Relaxed structures from a DFT study of an adatom of Ge on free-standing monolayer GeS (puckered)

They can include metastable forms and reference structures, such as a clean host or a free molecule. Learned potentials proposed many of the starting structures, and made any amorphous part.

A slab (Ge51S50, charge +1, net moment 1 μB), relaxed in HSE06:
101
Lattice="17.7165 0 0 0 23.2662 0 0 0 19" pbc="T T F"
Ge 17.707 23.249 7.468
Ge 7.173 0.014 7.643
Ge 3.629 0.08 7.606
Ge 17.681 18.41 7.55
Ge 14.17 0.013 7.69
Ge 3.632 4.696 7.72
Ge 7.16 4.652 7.744
Ge 0.014 13.837 7.748
Ge 10.612 18.537 7.674
Ge 14.146 18.493 7.658
Ge 3.515 18.554 7.682
Ge 7.062 18.598 7.716
S 1.771 21.68 7.735
Ge 10.686 23.239 7.685
Ge 10.677 4.643 7.768
Ge 14.2 4.634 7.779
Ge 0.025 4.687 7.754
Ge 0.018 9.246 7.808
Ge 3.578 9.248 7.808
Ge 10.661 9.246 7.827
Ge 14.189 9.247 7.82
Ge 7.125 9.254 7.821
Ge 3.557 13.839 7.763
Ge 7.082 13.866 7.78
Ge 10.619 13.886 7.782
Ge 14.17 13.868 7.763
S 5.341 21.697 7.909
S 15.996 21.688 7.945
S 5.371 3.037 7.99
S 8.913 3.021 8.028
S 16 3.013 8.046
S 1.832 3.08 7.963
S 1.785 16.92 8
S 12.368 16.903 7.984
S 15.926 16.859 7.957
S 8.811 16.978 8.044
S 8.902 21.638 7.965
S 12.457 21.632 7.997
S 12.443 3.015 8.052
S 1.799 7.635 8.1
S 5.353 7.639 8.11
S 8.892 7.638 8.125
S 12.431 7.629 8.137
S 15.964 7.635 8.122
S 1.789 12.242 8.097
S 5.327 12.252 8.119
S 8.854 12.279 8.129
S 12.393 12.284 8.12
S 15.948 12.262 8.098
S 5.275 17.014 8.092
S 0.121 0.736 9.813
S 17.701 19.258 9.844
S 3.58 0.696 9.917
S 14.187 19.215 9.942
Ge 1.633 20.876 9.882
S 7.135 0.676 9.956
S 10.672 0.667 9.995
S 14.223 0.681 10.006
S 3.587 5.297 10.043
S 0.007 14.608 10.032
S 14.169 14.644 10.045
S 10.636 19.297 9.96
S 7.049 19.4 9.989
S 3.465 19.492 9.989
S 0.043 5.3 10.065
S 7.127 5.289 10.063
S 10.666 5.291 10.086
S 14.218 5.279 10.091
S 0.016 9.948 10.107
S 3.562 9.937 10.112
S 7.107 9.947 10.125
S 10.646 9.962 10.124
S 14.187 9.966 10.115
S 3.538 14.615 10.052
S 7.066 14.656 10.064
S 10.611 14.666 10.06
Ge 1.914 2.401 10.233
Ge 16.011 20.934 10.22
Ge 5.341 21.084 10.231
Ge 5.388 2.295 10.27
Ge 8.91 2.281 10.314
Ge 12.415 2.283 10.339
Ge 15.929 2.33 10.314
Ge 1.764 16.207 10.324
Ge 15.951 16.228 10.291
Ge 12.398 16.276 10.309
Ge 12.459 20.839 10.286
Ge 8.9 20.943 10.273
Ge 1.819 6.914 10.386
Ge 5.364 6.903 10.395
Ge 8.893 6.9 10.412
Ge 12.434 6.893 10.423
Ge 15.979 6.907 10.407
Ge 5.329 11.548 10.424
Ge 1.791 11.551 10.407
Ge 8.87 11.566 10.431
Ge 12.413 11.577 10.422
Ge 15.962 11.568 10.405
Ge 5.288 16.228 10.387
Ge 8.84 16.271 10.352
Ge 0.442 22.401 11.532

A slab (Ge51S50, charge +1, net moment 1 μB), relaxed in HSE06:
101
Lattice="17.7165 0 0 0 23.2662 0 0 0 19" pbc="T T F"
Ge 17.657 18.464 7.546
Ge 17.681 23.255 7.466
Ge 7.15 0.028 7.635
Ge 3.606 0.094 7.599
Ge 3.605 4.69 7.64
Ge 14.122 18.538 7.645
Ge 14.148 0.025 7.69
Ge 7.135 4.649 7.663
Ge 10.655 4.639 7.689
Ge 14.179 4.625 7.703
Ge -0.001 4.676 7.677
Ge 3.552 9.258 7.67
Ge 7.101 9.262 7.682
Ge 10.637 9.253 7.688
Ge 14.165 9.255 7.683
Ge 17.709 9.255 7.671
Ge 3.532 13.879 7.667
Ge 7.058 13.906 7.684
Ge 10.596 13.926 7.687
Ge 14.146 13.908 7.668
Ge 17.705 13.877 7.653
Ge 3.493 18.596 7.671
Ge 7.039 18.637 7.704
Ge 10.589 18.579 7.664
S 1.749 21.694 7.739
Ge 10.662 23.255 7.68
S 5.347 3.038 7.94
S 1.807 3.077 7.916
S 15.904 16.903 7.925
S 5.319 21.714 7.912
S 8.889 3.024 7.978
S 12.419 3.015 8.005
S 15.977 3.008 8.004
S 1.774 7.645 7.971
S 5.327 7.65 7.98
S 8.868 7.647 7.996
S 12.407 7.638 8.008
S 15.939 7.645 7.994
S 1.764 12.276 7.975
S 5.303 12.285 7.995
S 8.83 12.313 8.006
S 12.369 12.318 7.998
S 15.924 12.295 7.977
S 12.345 16.942 7.951
S 1.76 16.963 7.966
S 8.789 17.014 8.009
S 12.431 21.65 8.004
S 8.879 21.655 7.97
S 15.972 21.699 7.961
S 5.252 17.049 8.059
S 0.099 0.758 9.803
S 3.559 0.727 9.906
S 7.111 0.71 9.942
S 14.163 19.236 9.938
S 17.681 19.277 9.856
Ge 1.614 20.895 9.89
S 10.646 0.701 9.984
S 14.197 0.712 10.001
S 0.018 5.337 9.973
S 3.562 5.334 9.95
S 7.101 5.327 9.969
S 10.642 5.328 9.993
S 14.193 5.315 10
S 3.537 9.955 9.972
S 7.082 9.964 9.984
S 10.622 9.978 9.983
S 14.162 9.982 9.975
S 17.708 9.965 9.967
S 3.513 14.616 9.969
S 14.146 14.643 9.965
S 17.699 14.61 9.951
S 7.043 14.656 9.983
S 10.588 14.665 9.98
S 10.611 19.31 9.96
S 7.027 19.413 9.987
S 3.447 19.509 9.99
Ge 5.365 2.333 10.233
Ge 1.891 2.434 10.197
Ge 15.927 16.225 10.243
Ge 15.989 20.947 10.236
Ge 5.321 21.099 10.234
Ge 8.885 2.322 10.277
Ge 12.39 2.322 10.305
Ge 15.908 2.36 10.284
Ge 5.338 6.946 10.277
Ge 8.868 6.942 10.294
Ge 12.41 6.935 10.306
Ge 15.954 6.948 10.29
Ge 1.794 6.956 10.268
Ge 1.765 11.565 10.278
Ge 5.305 11.563 10.294
Ge 8.846 11.579 10.301
Ge 12.388 11.59 10.293
Ge 15.938 11.582 10.277
Ge 1.74 16.202 10.274
Ge 5.265 16.22 10.338
Ge 8.817 16.264 10.302
Ge 12.374 16.269 10.263
Ge 12.432 20.855 10.292
Ge 8.876 20.956 10.277
Ge 0.437 22.439 11.534

A slab (Ge51S50), relaxed in HSE06:
101
Lattice="17.7165 0 0 0 23.2662 0 0 0 19" pbc="T T F"
Ge 0.002 23.258 7.477
Ge 3.607 0.028 7.603
Ge 3.642 4.698 7.635
Ge 10.534 18.442 7.643
Ge 7.178 4.618 7.66
Ge 10.685 4.603 7.699
Ge 14.185 4.609 7.715
Ge 0.022 4.677 7.677
Ge 3.546 9.249 7.685
Ge 7.097 9.271 7.694
Ge 10.643 9.274 7.705
Ge 14.166 9.27 7.709
Ge 17.701 9.256 7.698
Ge 3.497 13.835 7.686
Ge 7.015 13.829 7.669
Ge 10.54 13.897 7.693
Ge 14.129 13.95 7.736
Ge 17.698 13.887 7.717
Ge 17.598 18.511 7.727
Ge 3.463 18.585 7.722
Ge 7.001 18.556 7.707
Ge 7.206 23.231 7.65
Ge 14.041 18.416 7.764
S 1.749 21.658 7.795
Ge 10.781 23.105 7.773
Ge 14.19 23.186 7.803
S 5.379 3.031 7.928
S 1.846 3.104 7.914
S 12.243 16.746 7.859
S 5.35 21.676 7.916
S 8.927 2.989 7.988
S 12.443 2.99 8.039
S 15.994 3.013 8
S 1.765 7.637 7.972
S 5.33 7.643 7.968
S 15.934 7.645 8.007
S 8.877 7.663 7.989
S 12.411 7.651 8.016
S 1.737 12.234 7.995
S 5.253 12.219 7.988
S 8.779 12.224 7.968
S 12.363 12.324 8.001
S 15.906 12.314 8.019
S 15.918 16.837 7.965
S 8.715 16.901 7.983
S 8.924 21.582 8.009
S 1.713 16.985 8.053
S 5.204 16.993 8.062
S 12.529 21.511 8.193
S 16.062 21.736 8.172
S 0.163 0.815 9.783
S 3.596 0.715 9.893
S 7.146 0.677 9.943
S 3.586 5.339 9.945
S 10.556 19.139 9.949
S 10.688 0.66 10.041
S 0.029 5.332 9.976
S 7.125 5.325 9.956
S 10.653 5.331 9.991
S 14.201 5.314 10.008
S 3.52 9.912 9.989
S 7.063 9.935 9.996
S 10.614 9.989 9.994
S 14.15 9.991 9.995
S 17.691 9.95 9.993
S 3.486 14.567 9.98
S 6.987 14.561 9.963
S 10.513 14.561 9.966
S 17.698 14.576 10.007
S 14.111 14.665 10.026
S 14.017 18.748 10.048
S 7.009 19.334 9.985
S 17.666 19.278 10.049
S 3.461 19.497 10.012
Ge 1.585 20.887 9.973
S 14.243 0.734 10.077
Ge 5.398 2.303 10.215
Ge 1.937 2.431 10.202
Ge 12.308 16.309 10.211
Ge 5.336 21.047 10.238
Ge 8.921 2.275 10.285
Ge 12.413 2.305 10.346
Ge 15.968 2.379 10.287
Ge 1.807 6.947 10.264
Ge 5.36 6.946 10.26
Ge 8.88 6.943 10.279
Ge 12.418 6.935 10.305
Ge 15.964 6.941 10.297
Ge 1.757 11.541 10.291
Ge 5.282 11.529 10.291
Ge 8.817 11.584 10.272
Ge 12.373 11.616 10.29
Ge 15.928 11.585 10.302
Ge 1.728 16.169 10.333
Ge 5.245 16.157 10.328
Ge 8.771 16.158 10.281
Ge 15.911 16.233 10.284
Ge 8.898 20.817 10.295
Ge 12.527 20.506 10.438
Ge 16.092 21.13 10.511
Ge 0.428 22.487 11.523

A slab (Ge51S50), relaxed in HSE06:
101
Lattice="17.7165 0 0 0 23.2662 0 0 0 19" pbc="T T F"
Ge 0.005 0.008 7.477
Ge 3.614 0.044 7.604
Ge 3.65 4.709 7.634
Ge 7.021 13.841 7.635
Ge 10.54 18.461 7.63
Ge 7.186 4.628 7.663
Ge 10.693 4.615 7.704
Ge 14.192 4.62 7.718
Ge 0.028 4.688 7.676
Ge 3.553 9.256 7.662
Ge 7.105 9.278 7.673
Ge 10.65 9.28 7.685
Ge 14.172 9.276 7.689
Ge 17.707 9.262 7.675
Ge 3.503 13.846 7.65
Ge 10.546 13.911 7.662
Ge 17.704 13.897 7.683
Ge 14.135 13.961 7.704
Ge 14.047 18.434 7.748
Ge 17.604 18.528 7.707
Ge 3.469 18.605 7.706
Ge 7.008 18.576 7.691
Ge 7.214 23.248 7.653
S 12.249 16.764 7.838
S 1.754 21.674 7.788
Ge 10.789 23.125 7.782
Ge 14.195 23.203 7.811
S 5.387 3.043 7.932
S 1.853 3.116 7.915
S 8.786 12.237 7.935
S 15.923 16.854 7.941
S 5.357 21.692 7.915
S 8.936 3.001 7.997
S 12.45 3.003 8.047
S 16 3.024 8.005
S 1.772 7.646 7.957
S 5.337 7.652 7.954
S 8.883 7.671 7.978
S 12.418 7.659 8.006
S 15.94 7.653 7.994
S 1.743 12.245 7.96
S 5.259 12.23 7.954
S 12.368 12.337 7.968
S 15.913 12.324 7.985
S 8.72 16.918 7.96
S 1.721 17.003 8.028
S 5.21 17.011 8.039
S 8.931 21.6 8.012
S 12.533 21.528 8.197
S 16.067 21.752 8.17
S 0.171 0.827 9.786
S 3.603 0.727 9.895
S 7.153 0.689 9.948
S 3.593 5.357 9.941
S 3.493 14.576 9.945
S 6.992 14.571 9.93
S 10.517 14.571 9.936
S 10.56 19.146 9.94
S 7.131 5.343 9.956
S 10.66 5.35 9.994
S 14.209 5.332 10.008
S 0.036 5.35 9.973
S 3.526 9.929 9.963
S 7.069 9.953 9.972
S 10.62 10.007 9.971
S 14.157 10.008 9.971
S 17.698 9.967 9.967
S 17.706 14.586 9.974
S 14.118 14.672 9.995
S 14.024 18.761 10.033
S 7.014 19.343 9.973
S 17.675 19.283 10.033
S 3.466 19.507 9.998
Ge 1.586 20.896 9.963
S 10.696 0.673 10.052
S 14.251 0.745 10.088
Ge 5.405 2.314 10.219
Ge 1.945 2.445 10.203
Ge 5.366 6.966 10.249
Ge 8.823 11.603 10.241
Ge 12.315 16.317 10.188
Ge 5.341 21.055 10.233
Ge 8.928 2.286 10.295
Ge 15.977 2.39 10.292
Ge 1.814 6.966 10.253
Ge 8.886 6.963 10.273
Ge 12.425 6.955 10.299
Ge 15.971 6.96 10.287
Ge 5.288 11.548 10.26
Ge 1.763 11.559 10.259
Ge 12.38 11.634 10.26
Ge 15.935 11.603 10.27
Ge 1.736 16.178 10.303
Ge 5.25 16.166 10.3
Ge 8.776 16.167 10.254
Ge 15.919 16.24 10.256
Ge 8.902 20.823 10.294
Ge 12.422 2.32 10.356
Ge 12.53 20.512 10.438
Ge 16.102 21.136 10.505
Ge 0.437 22.493 11.523

A slab (Ge51S50, charge -1, net moment 1 μB), relaxed in HSE06:
101
Lattice="17.7165 0 0 0 23.2662 0 0 0 19" pbc="T T F"
Ge 17.569 0.108 7.465
Ge 14.223 13.799 7.637
Ge 3.605 4.707 7.717
Ge 14.045 4.68 7.733
Ge 17.663 4.75 7.693
Ge 0.005 9.267 7.703
Ge 3.563 9.294 7.725
Ge 7.088 9.313 7.74
Ge 10.619 9.286 7.721
Ge 14.146 9.254 7.7
Ge 0.002 13.828 7.69
Ge 10.681 13.836 7.652
Ge 7.144 13.91 7.71
Ge 10.686 18.416 7.682
Ge 0.101 18.489 7.738
Ge 14.216 18.488 7.724
Ge 3.605 23.257 7.719
Ge 7.096 4.613 7.774
Ge 10.545 4.584 7.773
Ge 3.566 13.965 7.789
Ge 14.056 23.24 7.771
S 1.757 3.151 7.939
S 8.905 12.218 7.935
S 12.455 12.201 7.944
S 15.966 12.159 7.94
S 8.95 16.792 7.946
S 12.483 16.812 7.902
Ge 7.163 18.477 7.858
S 1.638 21.884 7.9
Ge 10.488 23.099 7.875
S 15.872 3.123 7.995
S 12.372 7.641 8.007
S 15.938 7.647 7.983
S 1.788 7.658 7.998
S 5.326 7.68 8.035
S 8.841 7.688 8.035
S 1.811 12.272 7.997
S 5.323 12.32 8.013
S 1.745 16.776 7.987
S 5.396 16.778 7.974
S 16.031 16.927 8.035
Ge 3.583 18.399 7.988
S 15.948 21.742 8.019
Ge 6.896 22.965 8.023
S 5.313 3.042 8.076
S 8.804 2.963 8.117
S 12.332 3.012 8.08
S 12.361 21.59 8.131
S 8.756 21.485 8.292
S 5.006 21.49 8.452
S 17.657 0.938 9.775
S 10.722 14.507 9.931
S 14.227 14.523 9.921
S 3.439 0.837 9.991
S 3.535 5.375 10.017
S 10.588 5.363 10.046
S 14.134 5.376 10.022
S 17.695 5.383 9.993
S 0.017 9.943 9.993
S 14.179 9.918 9.99
S 3.56 9.99 10.009
S 7.099 10.025 10.02
S 10.646 9.982 10.005
S 7.181 14.525 9.975
S 17.691 14.456 9.975
S 10.727 19.066 9.99
S 14.217 19.132 9.994
S 0.178 19.392 10.03
S 10.572 0.658 10.137
S 14.134 0.738 10.053
S 7.076 5.377 10.054
S 3.555 14.63 10.08
S 7.143 18.95 10.135
Ge 1.692 21.246 10.144
S 6.998 0.676 10.212
Ge 1.775 2.528 10.235
Ge 15.949 11.549 10.247
Ge 8.89 11.648 10.246
Ge 12.461 16.148 10.201
Ge 15.8 2.454 10.283
Ge 1.764 6.995 10.29
Ge 5.314 6.991 10.325
Ge 8.841 6.993 10.331
Ge 12.353 6.986 10.306
Ge 15.913 6.996 10.281
Ge 1.777 11.591 10.283
Ge 5.326 11.641 10.296
Ge 12.433 11.574 10.255
Ge 8.927 16.143 10.251
Ge 15.986 16.101 10.297
Ge 1.721 16.163 10.298
Ge 5.381 16.314 10.314
S 3.601 18.502 10.301
Ge 16.109 20.953 10.277
Ge 5.279 2.348 10.381
Ge 8.802 2.26 10.424
Ge 12.312 2.292 10.378
Ge 12.447 20.668 10.38
Ge 8.818 20.482 10.524
Ge 4.237 20.72 10.678
Ge 0.101 22.646 11.535

A slab (Ge51S50, charge -1, net moment 1 μB), relaxed in HSE06:
101
Lattice="17.7165 0 0 0 23.2662 0 0 0 19" pbc="T T F"
Ge 7.113 13.854 7.444
Ge 10.647 13.854 7.443
Ge 7.116 18.425 7.416
Ge 10.646 18.423 7.415
Ge 3.567 9.29 7.54
Ge 7.105 9.309 7.528
Ge 10.659 9.309 7.528
Ge 14.197 9.291 7.54
Ge 3.545 13.926 7.521
Ge 14.217 13.928 7.521
Ge 0.026 23.211 7.462
Ge 7.131 4.612 7.574
Ge 10.635 4.612 7.575
Ge 0.025 4.709 7.569
Ge 3.626 4.683 7.568
Ge 14.14 4.682 7.568
Ge 0.023 9.289 7.553
Ge 0.023 13.945 7.569
Ge 3.615 18.504 7.613
Ge 14.145 18.5 7.613
Ge 7.061 23.157 7.639
Ge 10.709 23.154 7.642
S 8.88 12.201 7.722
S 5.375 16.784 7.664
S 8.88 16.817 7.697
S 12.385 16.779 7.661
Ge 3.547 23.204 7.696
Ge 14.218 23.205 7.698
S 1.794 7.673 7.847
S 5.338 7.683 7.838
S 8.882 7.705 7.827
S 12.426 7.684 7.839
S 15.969 7.673 7.848
S 1.783 12.304 7.833
S 5.3 12.282 7.774
S 12.462 12.283 7.773
S 15.98 12.305 7.833
Ge 0.022 18.661 7.802
S 5.351 3.033 7.904
S 8.883 2.999 7.905
S 12.414 3.033 7.906
S 1.822 3.11 7.863
S 15.944 3.109 7.862
S 1.746 16.971 7.885
S 16.016 16.968 7.882
S 8.884 21.596 7.881
S 5.279 21.58 8.005
S 12.491 21.578 8.01
S 1.714 21.702 8.111
S 16.051 21.706 8.113
S 0.026 0.935 9.712
S 7.118 14.525 9.718
S 10.642 14.523 9.716
S 7.147 19.115 9.719
S 10.616 19.113 9.719
S 7.123 5.391 9.849
S 10.642 5.391 9.85
S 0.023 9.996 9.841
S 3.564 9.998 9.824
S 7.101 10.016 9.812
S 10.662 10.018 9.811
S 14.199 9.999 9.824
S 3.577 14.638 9.802
S 14.184 14.639 9.802
S 7.111 0.673 9.917
S 10.656 0.674 9.919
S 0.024 5.392 9.862
S 3.583 5.392 9.86
S 14.182 5.392 9.86
S 0.024 14.61 9.854
S 3.698 18.925 9.883
S 14.062 18.909 9.884
S 3.561 0.775 9.953
S 14.206 0.777 9.956
Ge 8.881 11.648 10.039
Ge 8.881 16.12 10.008
Ge 5.376 16.256 9.991
Ge 12.384 16.258 9.99
Ge 1.807 7.002 10.143
Ge 5.361 7.005 10.135
Ge 8.882 7.01 10.124
Ge 12.404 7.005 10.135
Ge 15.958 7.002 10.144
Ge 1.796 11.616 10.119
Ge 5.331 11.633 10.078
Ge 12.431 11.635 10.077
Ge 15.967 11.617 10.119
Ge 8.883 20.694 10.112
Ge 5.388 2.323 10.208
Ge 8.883 2.269 10.202
Ge 12.378 2.324 10.21
Ge 1.874 2.476 10.169
Ge 15.894 2.476 10.168
Ge 1.804 16.238 10.156
Ge 15.958 16.238 10.154
S 0.022 19.264 10.165
Ge 5.297 20.578 10.239
Ge 12.471 20.569 10.243
Ge 1.607 21.044 10.423
Ge 16.151 21.052 10.427
Ge 0.028 22.77 11.585

A slab (Ge51S50, charge -2), relaxed in HSE06:
101
Lattice="17.7165 0 0 0 23.2662 0 0 0 19" pbc="T T F"
Ge 17.646 0.155 7.471
Ge 10.641 13.859 7.614
Ge 7.148 4.596 7.739
Ge 10.589 4.568 7.746
Ge 3.646 4.723 7.687
Ge 14.075 4.678 7.71
Ge 17.702 4.759 7.663
Ge 0.011 9.301 7.661
Ge 3.57 9.311 7.667
Ge 10.642 9.338 7.66
Ge 14.165 9.3 7.653
Ge 7.093 9.351 7.673
Ge 0.011 13.895 7.728
Ge 7.109 13.89 7.651
Ge 14.221 13.917 7.697
Ge 10.648 18.381 7.738
Ge 3.646 23.233 7.744
S 8.862 12.183 7.824
Ge 3.546 13.994 7.787
S 1.803 3.184 7.938
S 1.789 7.682 7.935
S 12.394 7.684 7.945
S 15.951 7.68 7.931
S 15.96 12.243 7.942
S 12.473 12.268 7.893
S 12.414 16.736 7.884
Ge 7.155 18.488 7.92
Ge 0.063 18.582 7.913
Ge 14.084 23.178 7.859
S 15.908 3.14 7.978
S 5.337 7.696 7.954
S 8.864 7.736 7.956
S 1.805 12.295 7.972
S 5.279 12.314 7.95
S 5.364 16.82 8.007
S 8.899 16.766 7.972
Ge 14.18 18.441 7.976
S 1.68 21.894 7.953
Ge 10.641 22.97 8.008
S 8.856 2.947 8.116
S 12.372 3.015 8.097
S 5.355 3.053 8.064
S 1.724 16.849 8.082
S 16.055 16.913 8.109
Ge 3.558 18.455 8.109
S 16.027 21.834 8.138
Ge 6.959 22.94 8.082
S 8.817 21.459 8.402
S 12.492 21.471 8.383
S 5.058 21.494 8.526
S 0.01 0.985 9.768
S 0.017 9.967 9.95
S 10.652 10.035 9.934
S 14.182 9.961 9.936
S 10.662 14.408 9.883
S 7.128 14.455 9.923
S 3.489 0.862 9.999
S 0.002 5.425 9.954
S 3.568 5.423 9.973
S 7.113 5.421 9.994
S 10.613 5.415 9.994
S 14.158 5.421 9.984
S 3.557 9.98 9.951
S 7.091 10.035 9.95
S 0.002 14.447 10.016
S 14.206 14.585 9.993
S 14.197 0.793 10.111
Ge 8.875 11.7 10.143
S 3.553 14.628 10.084
S 10.686 18.976 10.06
S 7.046 0.704 10.247
S 10.636 0.678 10.217
Ge 1.813 2.54 10.249
Ge 1.787 7.034 10.231
Ge 5.347 7.038 10.247
Ge 12.378 7.035 10.242
Ge 15.937 7.037 10.229
Ge 1.787 11.598 10.244
Ge 5.319 11.639 10.232
Ge 12.431 11.634 10.193
Ge 15.952 11.583 10.224
Ge 12.405 16.23 10.216
S 7.128 18.943 10.194
S 0.141 19.466 10.184
Ge 1.709 21.262 10.215
Ge 15.879 2.492 10.281
Ge 8.866 7.046 10.251
Ge 8.908 16.029 10.251
Ge 5.383 16.298 10.326
S 14.062 18.601 10.274
Ge 8.856 2.278 10.433
Ge 12.37 2.328 10.411
Ge 5.316 2.372 10.375
Ge 16.007 16.124 10.361
Ge 1.725 16.169 10.362
S 3.63 18.506 10.42
Ge 16.044 21.155 10.451
Ge 8.841 20.419 10.613
Ge 12.575 20.389 10.609
Ge 4.234 20.751 10.751
Ge 0.12 22.694 11.529

A slab (Ge51S50, charge -2), relaxed in HSE06:
101
Lattice="17.7165 0 0 0 23.2662 0 0 0 19" pbc="T T F"
Ge 17.644 0.186 7.474
Ge 0.011 9.304 7.543
Ge 10.641 9.342 7.54
Ge 14.166 9.302 7.533
Ge 7.108 13.919 7.513
Ge 10.64 13.888 7.472
Ge 17.701 4.764 7.627
Ge 3.569 9.316 7.551
Ge 7.092 9.355 7.555
Ge 0.012 13.923 7.587
Ge 14.222 13.946 7.554
Ge 3.645 0.004 7.744
Ge 7.146 4.607 7.703
Ge 10.588 4.578 7.709
Ge 3.643 4.73 7.651
Ge 14.077 4.685 7.674
S 8.861 12.212 7.681
S 12.473 12.295 7.745
Ge 3.544 14.023 7.652
Ge 10.648 18.428 7.654
S 1.789 7.689 7.844
S 12.393 7.692 7.85
S 15.95 7.687 7.838
S 1.804 12.322 7.829
S 5.278 12.342 7.808
S 15.961 12.27 7.795
S 12.415 16.78 7.773
Ge 7.152 18.531 7.843
S 1.802 3.194 7.928
S 5.336 7.705 7.862
S 8.863 7.745 7.862
S 8.899 16.809 7.861
S 5.362 16.863 7.908
Ge 14.178 18.488 7.888
Ge 0.064 18.642 7.858
S 1.682 21.927 7.948
Ge 14.087 23.214 7.857
S 15.908 3.151 7.969
S 1.723 16.902 7.988
S 16.058 16.964 8.007
Ge 3.561 18.502 8.038
Ge 10.636 23.011 8
S 8.854 2.964 8.102
S 12.371 3.03 8.084
S 5.353 3.069 8.052
S 16.024 21.864 8.139
Ge 6.957 22.978 8.078
S 8.814 21.497 8.387
S 12.487 21.51 8.364
S 5.058 21.529 8.519
S 10.663 14.43 9.742
S 0.01 1.009 9.775
S 0.015 10.004 9.821
S 3.557 10.017 9.823
S 14.182 9.998 9.803
S 7.092 10.072 9.821
S 10.653 10.072 9.802
S 7.129 14.475 9.787
S 0.001 5.469 9.906
S 3.567 5.468 9.925
S 7.112 5.466 9.945
S 10.613 5.46 9.942
S 14.157 5.465 9.934
S 0.001 14.468 9.878
S 14.207 14.603 9.853
S 3.489 0.891 10.004
Ge 8.875 11.737 10.003
Ge 12.431 11.673 10.049
S 3.552 14.642 9.953
S 10.686 18.981 9.988
S 14.194 0.822 10.113
Ge 15.936 7.086 10.149
Ge 1.786 11.636 10.105
Ge 15.95 11.621 10.082
Ge 5.319 11.677 10.094
Ge 8.909 16.046 10.131
Ge 12.406 16.245 10.097
S 7.129 18.944 10.126
S 0.142 19.481 10.149
S 7.046 0.737 10.248
S 10.633 0.709 10.216
Ge 1.812 2.571 10.243
Ge 1.786 7.083 10.153
Ge 5.346 7.088 10.169
Ge 8.866 7.096 10.171
Ge 12.377 7.085 10.16
Ge 16.006 16.138 10.245
Ge 5.383 16.307 10.219
S 14.066 18.619 10.189
Ge 1.708 21.28 10.204
Ge 15.878 2.52 10.276
Ge 1.726 16.181 10.255
Ge 8.855 2.312 10.424
Ge 5.315 2.406 10.368
Ge 12.367 2.361 10.403
S 3.631 18.517 10.35
Ge 16.048 21.168 10.446
Ge 8.842 20.411 10.575
Ge 12.571 20.389 10.567
Ge 4.233 20.753 10.73
Ge 0.123 22.709 11.528

A slab (Ge51S50, charge +2), relaxed in rev-vdW-DF2:
101
Lattice="18.3517 0 0 0 21.881 0 0 0 19" pbc="T T F"
Ge 0 17.249 7.448
Ge 0 0.097 7.482
Ge 3.731 0.178 7.731
Ge 14.62 0.177 7.73
Ge 3.722 4.447 7.726
Ge 14.63 4.446 7.725
Ge 0 4.51 7.726
Ge 0 8.756 7.745
Ge 0 13.039 7.722
Ge 7.366 0.06 7.756
Ge 10.986 0.061 7.756
Ge 7.361 4.39 7.776
Ge 10.991 4.39 7.776
Ge 7.363 8.736 7.798
Ge 10.989 8.736 7.798
Ge 3.707 8.754 7.768
Ge 14.644 8.754 7.768
Ge 3.705 13.078 7.762
Ge 14.646 13.078 7.761
Ge 7.35 13.158 7.828
Ge 11.002 13.158 7.828
Ge 3.642 17.514 7.756
Ge 14.709 17.514 7.755
S 1.792 20.374 7.804
S 16.56 20.374 7.803
S 1.877 15.774 7.938
S 16.475 15.774 7.938
Ge 7.328 17.626 7.852
Ge 11.024 17.626 7.852
S 5.512 2.745 8.01
S 9.176 2.73 8.033
S 12.84 2.744 8.009
S 1.84 2.829 7.953
S 16.512 2.828 7.952
S 1.856 7.117 7.999
S 5.53 7.096 8.045
S 12.822 7.096 8.044
S 16.496 7.117 7.999
S 1.858 11.44 8.009
S 16.493 11.441 8.008
S 5.471 20.34 7.992
S 9.176 20.276 8.039
S 12.88 20.34 7.991
S 9.176 7.077 8.058
S 5.554 11.479 8.075
S 9.176 11.539 8.115
S 12.798 11.479 8.074
S 5.466 15.975 8.121
S 9.176 16.005 8.12
S 12.885 15.975 8.121
S 0 17.941 9.802
S 0 0.762 9.882
Ge 1.662 19.623 9.993
Ge 16.689 19.623 9.993
S 3.624 0.623 10.103
S 7.33 0.564 10.135
S 11.022 0.564 10.135
S 14.728 0.623 10.102
S 3.668 4.917 10.105
S 11.012 4.892 10.15
S 14.684 4.916 10.104
S 0 4.964 10.095
S 0 9.267 10.114
S 3.688 9.278 10.138
S 14.664 9.277 10.138
S 0 13.61 10.09
S 3.669 13.646 10.133
S 14.682 13.646 10.133
S 7.34 4.892 10.151
S 7.357 9.272 10.171
S 10.995 9.272 10.171
S 7.333 13.762 10.194
S 11.019 13.762 10.194
S 7.277 18.208 10.207
S 11.075 18.208 10.206
S 3.516 18.254 10.165
S 14.835 18.254 10.164
Ge 1.95 2.42 10.305
Ge 16.402 2.419 10.304
Ge 1.824 15.236 10.336
Ge 16.527 15.236 10.335
Ge 5.528 2.238 10.38
Ge 9.176 2.213 10.399
Ge 12.824 2.238 10.38
Ge 9.176 6.539 10.422
Ge 1.847 6.604 10.363
Ge 5.527 6.554 10.405
Ge 12.825 6.553 10.404
Ge 16.504 6.604 10.362
Ge 1.842 10.905 10.383
Ge 5.523 10.91 10.435
Ge 12.829 10.909 10.435
Ge 16.509 10.905 10.382
Ge 9.176 19.818 10.426
Ge 5.492 19.909 10.37
Ge 12.859 19.909 10.369
Ge 9.176 10.911 10.47
Ge 5.47 15.321 10.469
Ge 12.881 15.321 10.469
Ge 9.176 15.407 10.47
Ge 0 21.006 11.552
